Relaxed structures: Fm-3m PtIn2(111) on Fm-3m K2SnCl6(111)

7 cells of PtIn2(111) on 3 of K2SnCl6(111), with [2-31] along [1-21]; the film is strained by +1.3% and +1.3% in the plane and −1.4% along its normal. The learned potential PET-MAD placed the film on the substrate, for up to three pairs of terminations. DFT then relaxed up to 6 Å on each side of the interface, with the rest of the substrate held and the rest of the film rigid, and the same atoms of each slab alone.

The interface (72 Cl, 56 In, 24 K, 28 Pt and 12 Sn atoms), relaxed in r2SCAN+rVV10:
192
Lattice="0 12.1014 0 -10.4801 -6.0507 0 0 0 50.4" pbc="T T F"
Cl -8.743 -5.037 7.577
Cl -6.983 -2.009 7.572
Cl -8.732 0.999 7.585
Cl -5.249 1.013 7.577
Cl -1.745 1 7.585
Cl -10.476 4.041 7.572
Cl -3.489 4.041 7.572
Cl -5.238 7.05 7.585
Cl -1.756 7.064 7.577
K -6.987 4.032 7.894
K 0 4.032 7.894
K -3.494 10.082 7.894
Sn -6.985 -0.002 8.94
Sn -10.479 6.048 8.94
Sn -3.492 6.048 8.94
K -6.988 -4.032 10.447
Cl -8.69 -0.992 10.397
Cl -5.274 -0.984 10.398
Cl -6.989 1.97 10.4
K -3.494 2.018 10.447
Cl -0.003 1.97 10.4
Cl -8.768 5.066 10.398
Cl -5.197 5.059 10.397
Cl -1.781 5.066 10.398
Cl -3.496 8.02 10.4
K -0.001 8.069 10.447
Cl -1.703 11.109 10.397
Cl -8.71 -3.039 13.288
Cl -5.264 -3.039 13.288
K -6.987 0 13.268
Cl -3.493 0.027 13.288
K 0 0 13.268
Cl -8.757 3.012 13.288
Cl -5.216 3.012 13.288
Cl -1.77 3.012 13.288
Cl -6.987 6.078 13.288
K -3.493 6.051 13.268
Cl 0 6.078 13.288
Cl -1.723 9.062 13.288
Sn -6.987 -4.034 14.694
Sn -3.493 2.017 14.694
Sn 0 8.068 14.694
Cl -8.71 -5.028 16.101
Cl -6.987 -2.044 16.101
K -3.493 -2.017 16.12
Cl -8.757 1.022 16.101
Cl -5.216 1.022 16.101
Cl -1.77 1.022 16.101
K -6.987 4.034 16.12
Cl -3.493 4.006 16.101
K 0 4.034 16.12
Cl -5.264 7.073 16.101
Cl -1.723 7.073 16.101
Cl 0 10.057 16.101
K -6.987 -4.034 18.973
Cl -8.757 -1.022 18.992
Cl -5.216 -1.022 18.992
Cl -1.77 -1.022 18.992
Cl -6.987 2.044 18.992
K -3.493 2.017 18.973
Cl 0 2.044 18.992
Cl -8.71 5.029 18.992
Cl -5.264 5.029 18.992
Cl -1.723 5.029 18.992
Cl -3.493 8.095 18.992
K 0 8.068 18.973
Sn -3.493 -2.017 20.399
Sn -6.987 4.034 20.399
Sn 0 4.034 20.399
Cl -8.757 -3.012 21.806
Cl -5.216 -3.012 21.806
K -6.987 0 21.825
Cl -3.493 -0.027 21.806
K 0 0 21.825
Cl -8.71 3.039 21.806
Cl -5.264 3.039 21.806
Cl -1.723 3.039 21.806
Cl -6.987 6.023 21.806
Cl 0 6.023 21.806
K -3.493 6.051 21.825
Cl -1.77 9.09 21.806
K -10.436 -2.093 24.563
Cl -3.54 4.119 24.571
K -7.004 4.162 24.608
Cl -8.569 7.102 24.629
K -3.338 10.165 24.568
Cl -7.045 -1.881 24.692
Cl -1.662 1.113 24.672
Cl -8.544 1.199 24.701
Cl -1.744 7.049 24.667
Cl -0.003 10.062 24.718
Cl -5.138 7.176 24.802
Cl -5.106 0.911 24.895
Sn -3.434 6.015 26.09
Sn -6.99 0.058 26.18
Sn -10.354 6.109 26.208
K -7.072 -3.989 27.189
K -3.197 2.057 27.158
K -0.093 8.129 27.159
Cl -1.658 4.978 27.371
Cl -8.832 -0.829 27.465
Cl -5.072 4.956 27.511
Cl -5.412 -1.241 27.63
Cl -3.33 7.967 27.63
Cl -6.87 1.978 27.683
Cl -2.038 -0.984 27.93
Cl -10.358 -3.708 28.155
Cl -8.23 5.276 28.189
In -10.374 -2.505 30.405
In -5.848 -1.607 30.398
In -1.385 -0.795 30.399
In -2.896 7.031 30.35
In -8.816 1.822 30.462
In -4.399 2.704 30.525
In -7.378 6.087 30.452
Pt -8.367 -0.795 31.196
Pt -3.873 0.106 31.244
Pt -2.384 4.431 31.19
Pt -5.407 7.886 31.152
Pt -0.869 8.698 31.155
Pt -9.882 -5.131 31.303
Pt -6.859 3.539 31.323
In -7.892 -3.376 31.995
In -1.874 1.833 32.03
In -9.387 4.386 32.048
In -4.861 5.326 32.02
In -0.386 6.129 32.008
In -3.374 9.585 32.007
In -6.383 0.92 32.05
In -8.365 -0.767 33.929
In -2.387 4.426 33.926
In -5.367 7.894 33.896
In -0.888 8.732 33.902
In -9.864 -5.088 33.992
In -3.869 0.096 33.953
In -6.869 3.555 34.006
Pt -7.852 -3.357 34.747
Pt -6.362 0.953 34.778
Pt -1.877 1.834 34.771
Pt -9.373 4.412 34.776
Pt -4.869 5.302 34.764
Pt -0.375 6.144 34.753
Pt -3.362 9.605 34.757
In -10.354 -2.503 35.655
In -5.863 -1.639 35.655
In -1.371 -0.774 35.655
In -8.857 1.819 35.655
In -4.365 2.683 35.655
In -7.36 6.141 35.655
In -2.868 7.005 35.655
In -7.859 -3.368 37.524
In -6.362 0.954 37.524
In -1.871 1.818 37.524
In -9.356 4.412 37.524
In -4.865 5.276 37.524
In -0.374 6.14 37.524
In -3.368 9.598 37.524
Pt -10.355 -2.503 38.407
Pt -5.863 -1.639 38.407
Pt -1.372 -0.775 38.407
Pt -8.858 1.819 38.407
Pt -4.366 2.683 38.407
Pt -7.36 6.141 38.407
Pt -2.869 7.005 38.407
In -9.858 -5.098 39.28
In -8.361 -0.776 39.28
In -3.87 0.088 39.28
In -6.864 3.546 39.28
In -2.373 4.41 39.28
In -5.367 7.867 39.28
In -0.875 8.732 39.28
In -10.359 -2.51 41.155
In -5.867 -1.646 41.155
In -1.376 -0.781 41.155
In -8.862 1.812 41.155
In -4.37 2.676 41.155
In -7.364 6.134 41.155
In -2.873 6.998 41.155
Pt -9.859 -5.104 42.026
Pt -8.362 -0.782 42.026
Pt -3.871 0.082 42.026
Pt -6.865 3.539 42.026
Pt -2.373 4.404 42.026
Pt -5.368 7.861 42.026
Pt -0.876 8.726 42.026
In -7.864 -3.375 42.816
In -6.366 0.947 42.816
In -1.875 1.812 42.816
In -9.361 4.405 42.816
In -4.869 5.269 42.816
In -0.378 6.134 42.816
In -3.372 9.591 42.816

The strained slab of Fm-3m PtIn2(111) alone (56 In and 28 Pt atoms), relaxed in r2SCAN+rVV10:
84
Lattice="0 12.1014 0 -10.4801 -6.0507 0 0 0 25.6" pbc="T T F"
In -10.306 -2.442 6.582
In -5.814 -1.577 6.582
In -1.323 -0.713 6.582
In -8.809 1.88 6.582
In -4.317 2.745 6.582
In -7.311 6.202 6.582
In -2.82 7.067 6.582
Pt -9.81 -5.039 7.386
Pt -8.313 -0.717 7.386
Pt -3.822 0.147 7.386
Pt -6.816 3.605 7.386
Pt -2.325 4.469 7.386
Pt -5.319 7.926 7.386
Pt -0.827 8.791 7.386
In -7.817 -3.31 8.229
In -6.32 1.011 8.229
In -1.828 1.876 8.229
In -9.314 4.469 8.229
In -4.822 5.333 8.229
In -0.331 6.198 8.229
In -3.325 9.655 8.229
In -9.817 -5.035 10.12
In -8.32 -0.713 10.12
In -3.829 0.152 10.12
In -6.823 3.609 10.12
In -2.332 4.474 10.12
In -5.326 7.931 10.12
In -0.834 8.795 10.12
Pt -7.815 -3.306 10.971
Pt -6.318 1.016 10.971
Pt -1.826 1.881 10.971
Pt -9.312 4.474 10.971
Pt -4.821 5.338 10.971
Pt -0.329 6.202 10.971
Pt -3.324 9.66 10.971
In -10.307 -2.45 11.858
In -5.816 -1.586 11.858
In -1.324 -0.721 11.858
In -8.81 1.872 11.858
In -4.318 2.736 11.858
In -7.313 6.194 11.858
In -2.821 7.058 11.858
In -7.812 -3.315 13.727
In -6.315 1.007 13.727
In -1.823 1.872 13.727
In -9.309 4.465 13.727
In -4.818 5.329 13.727
In -0.326 6.194 13.727
In -3.321 9.651 13.727
Pt -10.307 -2.45 14.61
Pt -5.816 -1.586 14.61
Pt -1.325 -0.721 14.61
Pt -8.81 1.872 14.61
Pt -4.319 2.736 14.61
Pt -7.313 6.194 14.61
Pt -2.822 7.058 14.61
In -9.811 -5.045 15.483
In -8.314 -0.723 15.483
In -3.823 0.141 15.483
In -6.817 3.599 15.483
In -2.325 4.463 15.483
In -5.32 7.921 15.483
In -0.828 8.785 15.483
In -10.312 -2.457 17.358
In -5.82 -1.592 17.358
In -1.329 -0.728 17.358
In -8.815 1.865 17.358
In -4.323 2.73 17.358
In -7.317 6.187 17.358
In -2.826 7.052 17.358
Pt -9.812 -5.051 18.229
Pt -8.315 -0.729 18.229
Pt -3.823 0.135 18.229
Pt -6.818 3.593 18.229
Pt -2.326 4.457 18.229
Pt -5.321 7.915 18.229
Pt -0.829 8.779 18.229
In -7.816 -3.321 19.02
In -6.319 1.001 19.02
In -1.828 1.865 19.02
In -9.313 4.458 19.02
In -4.822 5.323 19.02
In -0.33 6.187 19.02
In -3.325 9.644 19.02
